Relaxed structures: amorphous Sb24As12Ge11.5Se52.5

A learned potential made each cell by melting and quenching, and set its density. DFT then relaxed only the atoms.

A cell of the glass (As9Ge9Sb19Se41), relaxed in r2SCAN-D3:
78
Lattice="13.3324 0 0 0 13.3324 0 0 0 13.3324" pbc="T T T"
Se 10.153 5.339 0.044
Se 4.989 5.389 0.317
Sb 10.821 1.573 0.96
Se 1.175 9.625 1.073
Se 11.067 12.39 1.158
Se 6.388 12.463 1.273
Se 1.778 0.368 1.515
Sb 12.414 4.568 1.486
Sb 2.776 6.453 1.507
Se 5.278 8.858 1.507
Sb 3.193 11.223 1.53
Ge 7.48 10.205 1.572
Se 2.113 3.922 1.916
Sb 6.528 3.315 2.173
Se 7.884 5.526 2.422
Se 13.293 6.741 2.801
Sb 13.122 12.068 2.896
Se 8.498 1.864 3.219
Ge 7.183 13.199 3.353
Ge 5.455 8.05 3.716
Se 11.405 3.912 3.921
Se 3.468 6.789 3.984
Se 2.5 11.142 4.165
Se 9.012 7.983 4.322
Se 8.886 11.84 4.313
Se 11.718 10.105 4.386
As 7.17 6.454 4.504
Se 12.631 0.462 4.8
Ge 12.926 5.433 4.818
Se 5.464 0.445 4.898
Sb 0.959 9.181 5.155
Se 5.629 9.88 5.287
Ge 7.995 9.879 5.389
Se 1.64 4.491 5.756
Sb 11.751 11.84 6.323
Sb 2.19 1.724 6.49
Se 12.283 6.893 6.545
Sb 8.986 1.778 6.771
As 6.829 13.293 6.805
Se 2.887 8.063 7.003
Se 0.502 10.584 7.284
Se 8.206 4.146 7.489
Se 9.032 9.588 7.5
Se 4.176 2.866 7.848
Se 3.223 12.606 7.807
Sb 1.252 6.246 7.871
Se 6.183 7.088 8.307
Ge 5.113 0.738 8.372
Se 0.45 1.724 8.375
Sb 4.701 9.149 8.985
Se 9.826 1.398 9.239
Sb 8.344 11.439 9.249
As 1.341 13.019 9.352
Ge 8.641 3.429 9.743
Sb 3.946 5.687 9.697
Se 9.579 7.273 9.908
Se 12.37 4.854 10.176
As 1.168 8.101 10.434
Se 5.963 0.335 10.52
Se 10.491 11.033 10.591
Sb 6.551 6.262 10.81
Sb 6.219 3.112 10.856
Ge 10.153 5.174 10.979
Se 6.648 10.279 10.992
As 3.528 7.928 11.079
Se 2.178 4.212 11.223
As 2.574 0.377 11.366
Ge 9.92 8.94 11.616
Se 3.068 11.369 11.665
Sb 0.268 6.138 12.046
Sb 0.402 10.196 11.967
Se 12.727 2.049 12.369
Se 8.815 1.247 12.716
As 7.723 8.908 12.669
As 0.538 0.038 12.762
Se 11.775 8.361 12.965
As 7.741 3.337 13.051
Sb 3.613 3.253 13.21

A cell of the glass (As10Ge9Sb20Se43), relaxed in r2SCAN-D3:
82
Lattice="13.5556 0 0 0 13.5556 0 0 0 13.5556" pbc="T T T"
Sb 9.124 11.645 0
Se 6.792 2.49 0.087
As 6.572 4.913 0.076
Se 10.041 3.953 0.368
Se 3.437 2.952 1.032
Se 12.278 9.208 1.003
Sb 0.493 11.038 1.029
Se 12.716 5.654 1.378
Sb 13.018 3.023 1.527
As 8.593 5.569 1.495
Sb 5.887 12.819 1.555
Sb 8.914 2.073 1.79
Ge 4.232 7.131 1.754
Se 6.176 8.488 1.834
Se 3.806 11.38 2.161
Se 8.074 11.702 2.416
Se 2.194 8.103 2.575
As 1.873 3.502 2.714
Ge 1.133 5.917 2.779
Se 4.68 5.252 3.165
Se 0.943 0.323 3.256
Se 8.088 4.136 3.337
Se 10.189 7.815 3.642
Se 11.298 11.742 3.706
Sb 12.338 9.304 3.819
Sb 11.298 5.49 4.126
Sb 3.127 12.715 4.272
Sb 6.761 0.55 4.542
Se 4.65 2.091 4.472
Se 11.3 1.895 4.835
Se 0.151 6.17 4.955
Se 4.802 9.618 5.139
Sb 12.863 13.225 5.215
Se 1.505 10.877 5.252
As 4.404 6.15 5.372
Se 6.76 6.485 5.978
As 1.835 3.222 6.127
Sb 6.964 9.133 6.429
Se 11.416 9.013 6.543
Sb 4.511 3.664 6.568
Se 10.302 5.419 6.64
Se 6.557 12.928 6.876
Se 1.965 0.976 7.101
Sb 3.286 10.346 7.154
Sb 10.759 2.795 7.263
Se 8.142 2.953 7.302
Se 1.752 8.321 7.648
As 9.969 11.468 7.833
Se 0.549 4.122 7.944
As 12.35 10.731 7.9
Ge 7.786 0.83 8.318
Sb 11.69 6.817 8.573
Ge 6.344 6.527 8.678
Se 5.813 9.039 8.769
Se 10.058 0.139 8.878
Se 4.035 5.643 8.925
As 9.246 7.917 8.986
Sb 0.682 1.794 9.188
Se 1.42 12.295 9.47
As 2.905 7.635 9.654
As 12.298 9.501 10.107
Sb 9.712 10.228 10.222
Se 6.627 1.031 10.373
Se 3.029 2.322 10.385
Ge 3.672 13.296 10.424
Se 1.024 6.492 10.627
Se 11.076 5.247 10.723
Ge 9.158 6.581 11.059
Ge 0.222 11.162 11.16
Se 7.123 5.256 11.293
Ge 8.425 2.275 11.623
Sb 6.491 11.54 12.443
Se 1.981 10.014 12.498
Se 0.105 2.767 12.59
Ge 2.32 1.984 12.716
Sb 6.576 8.673 12.813
Se 12.876 12.559 12.821
Se 3.109 13.342 12.85
Se 9.186 8.083 12.936
Se 9.807 0.568 13.018
Sb 1.233 7.454 13.036
Se 3.661 6.468 13.089

A cell of the glass (As10Ge9Sb18Se41), relaxed in r2SCAN-D3:
78
Lattice="13.3212 0 0 0 13.3212 0 0 0 13.3212" pbc="T T T"
Se 7.701 3.534 0.015
Ge 12.299 6.249 0.294
Sb 2.199 4.464 0.39
Ge 4.368 7.347 0.409
Sb 9.707 8.702 0.553
Sb 1.648 9.357 0.689
Se 10.631 1.246 0.823
Se 6.14 12.743 0.767
Se 6.446 6.814 1.409
Se 12.563 4.24 1.529
Se 1.277 1.02 1.661
Se 4.63 2.705 1.678
Se 12.161 8.283 1.731
As 10.258 3.414 1.841
Se 2.548 7.333 2.047
Sb 7.526 1.018 2.317
Se 2.181 11.104 2.532
Se 8.957 12.168 2.923
As 3.322 1.113 2.991
Ge 11.181 0.202 3.06
Se 9.249 6.387 3.386
Se 6.528 9.509 4.113
Se 10.519 2.524 4.164
As 1.975 2.797 4.206
Sb 11.562 7.04 4.232
As 4.571 8.117 4.473
Ge 2.942 9.957 4.476
Se 6.677 1.099 4.862
Ge 8.344 8.041 4.93
Se 0.708 0.97 5.062
Sb 8.092 3.271 5.165
Se 10.151 9.592 5.163
Se 0.939 9.105 5.431
Sb 8.375 11.665 5.488
Se 3.714 11.685 5.971
Se 3.467 3.31 6.064
Sb 0.225 4.983 6.212
Se 10.444 13.129 6.23
Se 10.984 5.405 6.573
As 5.774 5.886 6.787
As 4.356 8.069 7.006
Sb 13.183 2.306 7.135
Se 7.911 7.12 7.126
Sb 5.685 10.444 7.229
Sb 9.271 2.537 7.744
Sb 1.939 9.346 7.82
Se 13.312 11.768 8
As 2.368 2.76 8.103
Ge 10.948 12.079 8.305
Se 7.242 1.046 8.378
Se 3.024 0.509 8.6
Se 5.417 4.685 8.655
Se 9.576 10.197 8.678
Sb 1.134 5.613 8.942
Se 0.019 7.956 8.881
As 10.726 5.903 9.014
As 8.564 4.643 9.335
Se 5.092 11.429 9.64
Sb 0.673 0.25 9.752
Se 12.306 4.323 9.808
Se 4.061 7.799 9.936
Se 10.739 0.098 10.206
As 7.476 1.036 10.764
Ge 5.287 9.468 10.952
Sb 8.873 11.269 10.96
Se 5.311 2.052 11.095
Sb 9.289 2.963 11.331
Se 7.551 8.825 11.325
Se 1.695 2.759 11.714
Sb 4.112 5.584 11.708
Se 1.543 12.137 11.781
Se 0.935 6.319 12.235
Sb 7.028 5.806 12.376
Se 10.192 6.481 12.503
Se 10.867 10.51 12.468
Ge 2.312 0.774 12.872
Ge 4.731 1.105 13.18
Se 4.377 9.787 13.221

A cell of the glass (As9Ge9Sb19Se41), relaxed in r2SCAN-D3:
78
Lattice="13.3324 0 0 0 13.3324 0 0 0 13.3324" pbc="T T T"
Se 7.26 2.955 0.048
Ge 4.497 3.739 0.045
Sb 12.023 12.547 0.116
Se 1.819 4.393 0.352
Se 1.302 9.658 0.382
Sb 11.464 9.741 0.564
Sb 8.572 10.014 0.964
Se 5.774 12.027 1.277
Ge 3.925 0.148 1.642
Se 8.784 7.52 1.924
Sb 9.477 0.974 2.101
As 10.142 3.695 2.069
As 4.642 2.377 2.214
Se 4.079 8.518 2.339
Se 11.906 0.071 2.554
Se 12.695 6.424 2.567
As 4.67 6.25 2.813
Sb 2.2 3.083 2.971
Ge 10.665 7.486 3.34
As 0.537 8.447 3.279
Se 8.669 11.189 3.286
Se 2.672 12.42 3.421
Se 11.699 9.656 3.616
Ge 6.324 11.67 3.56
Se 11.825 3.129 3.692
Se 2.794 5.404 4.067
Se 6.645 4.037 4.693
Sb 6.637 6.661 4.676
Se 6.158 0.393 4.763
As 5.527 9.821 5.073
Ge 3.785 0.235 5.206
Sb 12.442 5.118 5.281
Se 10.141 6.389 5.379
Se 1.178 7.949 5.536
Se 2.722 2.229 5.627
As 9.232 0.473 5.82
Sb 1.221 10.506 5.877
Se 11.407 12.88 5.93
Se 7.427 10.049 6.497
Sb 4.951 4.103 6.712
Se 12.088 2.888 6.908
As 3.728 10.257 6.857
Se 5.712 6.683 7.094
Sb 9.108 2.851 7.208
Se 3.649 12.586 7.379
Sb 7.71 12.449 7.578
Se 6.465 2.273 7.886
Se 13.074 10.138 8.007
Ge 11.692 12.117 8.143
As 3.058 7.526 8.805
Se 11.388 6.574 9.002
Se 9.599 11.411 9.034
Sb 8.927 7.21 9.069
Ge 12.116 2.374 9.234
Se 13.035 0.187 9.548
Sb 5.295 8.884 9.644
Se 9.784 2.137 9.663
Se 3.754 5.393 9.744
As 7.666 4.945 10.015
Se 0.21 3.731 10.542
Ge 5.801 6.411 10.561
Se 1.444 7.711 10.62
Sb 6.805 2.056 10.893
Sb 3.809 13.17 10.934
Se 4.165 2.482 11.072
Se 11.812 9.989 11.134
Sb 1.114 10.233 11.165
Ge 11.643 7.379 11.353
Se 6.282 12.774 11.399
Se 9.133 8.056 11.515
Se 4.44 9.78 11.898
Sb 8.322 5.338 12.594
Sb 0.042 2.692 12.934
Se 6.032 6.63 12.933
Se 9.612 0.063 12.997
Se 2.442 13.119 13.153
Se 11.253 4.207 13.319
Sb 3.183 7.879 13.262

A cell of the glass (As9Ge9Sb19Se41), relaxed in r2SCAN-D3:
78
Lattice="13.3324 0 0 0 13.3324 0 0 0 13.3324" pbc="T T T"
Se 6.761 2.844 0.123
Ge 10.44 12.478 0.099
Se 1.257 4.294 0.17
Se 8.316 11.404 0.53
As 5.124 10.113 0.586
Se 6.867 6.867 0.682
As 3.259 7.468 0.733
As 1.846 0.389 0.772
As 2.653 9.808 1.017
Se 12.701 7.789 1.194
Ge 1.22 6.314 1.436
Sb 13.307 11.775 1.67
Sb 9.535 5.624 1.765
Se 11.419 3.755 1.983
Se 3.774 0.134 2.133
Se 11.392 0.166 2.058
Sb 7.815 3.41 2.453
Se 5.811 10.138 2.917
Ge 7.889 11.352 2.864
Sb 13.131 9.287 3.313
Se 5.798 4.879 3.352
Se 2.397 9.543 3.427
Sb 2.826 3.407 3.46
Se 0.833 1.533 3.632
Se 1.393 5.588 3.737
Se 7.604 0.025 4.04
Se 9.723 10.414 4.072
Sb 11.999 4.102 4.432
Se 11.369 6.644 4.673
Sb 10.074 12.869 4.95
Se 9.433 3.647 5.426
Se 13.002 11.864 5.443
Sb 5.941 3.521 5.563
Ge 0.964 0.503 5.773
Se 7.753 7.115 5.773
Se 3.339 3.539 5.973
Sb 4.502 8.838 5.95
Se 3.182 13.02 6.033
Ge 9.726 5.879 6.183
Se 6.451 10.475 6.506
Se 11.94 8.988 6.798
As 6.633 5.568 7.249
Se 13.235 1.979 7.257
Se 0.718 6.028 7.487
Se 6.463 0.764 7.637
As 4.514 6.716 7.596
Ge 12.006 11.191 7.643
Se 9.837 12.22 7.635
Se 2.754 9.64 7.813
Ge 5.62 11.95 8.185
As 3.127 11.977 8.204
Se 10.216 6.048 8.519
Ge 12.286 7.281 8.45
Sb 7.938 9.115 9.015
Sb 1.904 2.084 9.061
Se 9.331 2.808 9.197
As 5.592 3.622 9.471
Sb 2.131 4.959 9.459
Sb 11.152 0.875 9.63
Se 13.056 11.756 9.591
Sb 5.359 7.955 9.802
Sb 7.249 1.558 10.029
Se 6.638 11.204 10.189
Se 12.48 7.975 10.715
As 6.25 5.627 10.795
Sb 1.279 9.399 10.869
Se 0.166 1.973 11.045
Se 4.028 2.892 11.119
Sb 13.231 4.634 11.299
Se 8.983 8.624 11.348
Se 2.724 7.284 11.737
Se 9.869 0.871 11.937
Ge 8.16 6.557 12.05
Se 2.711 12.623 12.165
Se 9.853 5.034 12.576
Se 12.291 11.094 12.727
Sb 5.197 4.874 13.176
Sb 5.084 12.751 13.296

A cell of the glass (As10Ge9Sb18Se41), relaxed in r2SCAN-D3:
78
Lattice="13.3212 0 0 0 13.3212 0 0 0 13.3212" pbc="T T T"
As 1.242 12.869 0.006
Sb 11.107 10.799 0.122
As 9.907 5.322 0.172
Se 4.436 12.084 0.259
Sb 2.597 6.252 0.492
As 11.466 8.156 0.483
Se 4.363 4.197 0.914
Se 4.355 8.357 0.938
As 0.588 8.564 0.854
Se 8.828 0.567 1.637
Se 8.249 4.247 1.605
Sb 0.433 11.037 1.827
Se 8.249 10.408 1.945
Se 1.828 1.07 1.958
Ge 12.795 1.31 2.085
Se 11.822 3.427 2.447
Ge 9.576 2.54 2.613
Sb 3.133 9.987 2.708
Se 10.996 7.76 2.832
Sb 6.72 6.918 3.029
As 1.081 8.303 3.283
Ge 8.805 8.603 3.381
Se 1.739 5.95 3.508
Se 12.023 13.121 3.735
Sb 8.174 12.387 3.786
As 5.665 12.866 4.082
Se 3.464 3.123 4.394
As 3.987 5.467 4.414
Se 5.433 8.553 4.582
Se 7.168 5.116 4.853
Ge 9.664 5.127 4.894
Se 9.243 2.501 5.054
Ge 11.286 1.201 5.512
Se 8.868 9.332 5.688
Se 13.285 10.424 5.738
Se 5.87 11.647 6.102
Sb 11.05 7.977 6.262
Se 2.735 0.192 6.537
Se 12.919 2.56 6.532
Sb 1.917 8.912 6.633
Se 3.979 5.953 6.803
Sb 6.293 7.307 6.77
Sb 3.413 2.67 6.935
Se 10.428 12.812 6.877
Se 5.945 2.139 7.143
Se 10.016 5.738 7.244
Se 0.533 6.733 7.22
Ge 0.617 0.575 7.484
Ge 12.548 11.874 7.528
Ge 5.962 13.189 7.996
Se 11.072 9.083 8.649
Se 5.329 8.953 8.657
Ge 13.177 8.032 9.109
Se 1.671 9.577 9.14
Sb 8.233 2.646 9.247
Se 6.835 5.405 9.192
Se 8.051 13.169 9.277
As 7.503 9.448 9.52
Se 4.426 12.715 9.824
Se 0.702 0.848 9.872
Se 10.66 3.285 10.061
Sb 8.773 6.94 10.057
Sb 12.038 12.494 10.136
Sb 1.602 4.977 10.289
Se 4.229 3.147 10.463
Se 12.93 6.625 10.965
Se 3.342 6.723 11.227
Sb 5.669 5.045 11.578
Se 13.119 10.706 11.627
Sb 6.353 12.701 11.596
Se 7.543 2.764 11.833
As 6.915 10.062 11.866
Sb 4.24 10.014 12.061
As 9.907 3.095 12.313
Se 0.953 3.838 12.538
Se 8.208 6.852 12.673
Sb 3.156 2.38 12.786
Se 12.302 0.592 13.216
